Relaxed point defects in Sc3Ge2 (P4/mbm)

Each is one defect in a periodic cell, named by the atoms that it adds and removes. Nearby atoms may have rearranged, and its site needn't be the most stable one. Unless it was free, the lattice is the bulk crystal's, which may come from another functional.

One interstitial Si atom (Ge32Sc48Si, net moment 8.7 μB), relaxed in r2SCAN with the lattice free:
81
Lattice="7.1032 7.1032 8.0088 7.1032 -7.1032 8.0088 28.4128 0 16.0176" pbc="T T T"
Sc 7.088 0 4.002
Ge 4.464 0.891 4.061
Sc 5.914 2.302 6.052
Ge 7.99 -4.477 7.942
Ge 9.724 -0.9 7.942
Sc 7.101 -0.008 8
Ge 11.554 0.904 7.996
Ge 8.021 2.631 8.017
Sc 10.646 3.548 8.02
Sc 9.42 -5.869 10.006
Sc 12.959 -4.781 10.006
Si 10.646 -3.556 10.006
Sc 15.394 -2.335 10.006
Sc 11.872 -1.243 10.006
Sc 9.426 1.193 10.006
Sc 16.524 1.21 10.006
Sc 12.957 2.313 10.006
Ge 15.105 -4.463 12.016
Ge 16.833 -0.93 11.995
Sc 14.194 -0.011 12.011
Ge 11.554 0.904 12.016
Ge 18.664 0.898 11.99
Ge 15.1 2.633 11.99
Sc 10.646 3.548 11.991
Ge 13.271 4.464 11.995
Ge 13.302 -2.634 12.07
Sc 16.526 -5.852 13.99
Sc 20.045 -4.779 14.03
Sc 15.453 -2.333 14.03
Sc 18.972 -1.259 13.99
Sc 16.504 1.176 13.959
Sc 23.629 1.251 14.03
Sc 12.942 2.324 13.99
Sc 20.121 2.302 13.959
Sc 15.377 4.793 13.959
Sc 22.481 -2.31 14.061
Sc 17.749 3.548 15.572
Ge 22.203 -4.47 16.03
Sc 24.852 -3.556 16.024
Ge 20.374 -2.639 16.026
Ge 16.841 -0.912 16.005
Ge 23.938 -0.906 16.03
Sc 14.201 0.003 16.009
Sc 21.294 0 16.009
Ge 18.67 0.891 15.95
Ge 25.769 0.922 16.026
Ge 22.208 2.64 16.005
Sc 24.852 3.548 16.029
Ge 20.405 4.469 15.95
Sc 21.297 7.093 16.009
Sc 22.515 -2.33 18.014
Sc 18.969 -1.201 18.014
Sc 26.078 -1.218 18.014
Sc 23.618 1.237 18.014
Sc 27.207 2.327 18.014
Sc 26.087 5.859 18.014
Ge 29.33 -4.472 20.003
Sc 24.852 -3.556 20.005
Ge 27.501 -2.641 19.999
Ge 23.938 -0.906 19.999
Ge 31.048 -0.912 20.024
Sc 28.408 0.003 20.02
Ge 25.769 0.922 20.003
Sc 24.852 3.548 20
Ge 27.496 4.455 20.024
Sc 28.41 7.095 20.02
Ge 29.299 2.626 20.079
Sc 31.955 3.548 20.457
Sc 29.659 -2.333 21.999
Sc 33.178 -1.259 22.039
Sc 26.098 -1.184 21.968
Sc 30.71 1.176 22.07
Sc 33.201 5.919 22.07
Ge 34.599 -2.648 24.013
Ge 31.039 -0.93 24.034
Ge 32.87 0.898 24.039
Ge 34.605 4.462 24.039
Sc 36.746 -2.33 26.023
Sc 34.293 2.322 26.023
Sc 36.748 4.782 26.023
Ge 38.137 -0.9 28.087
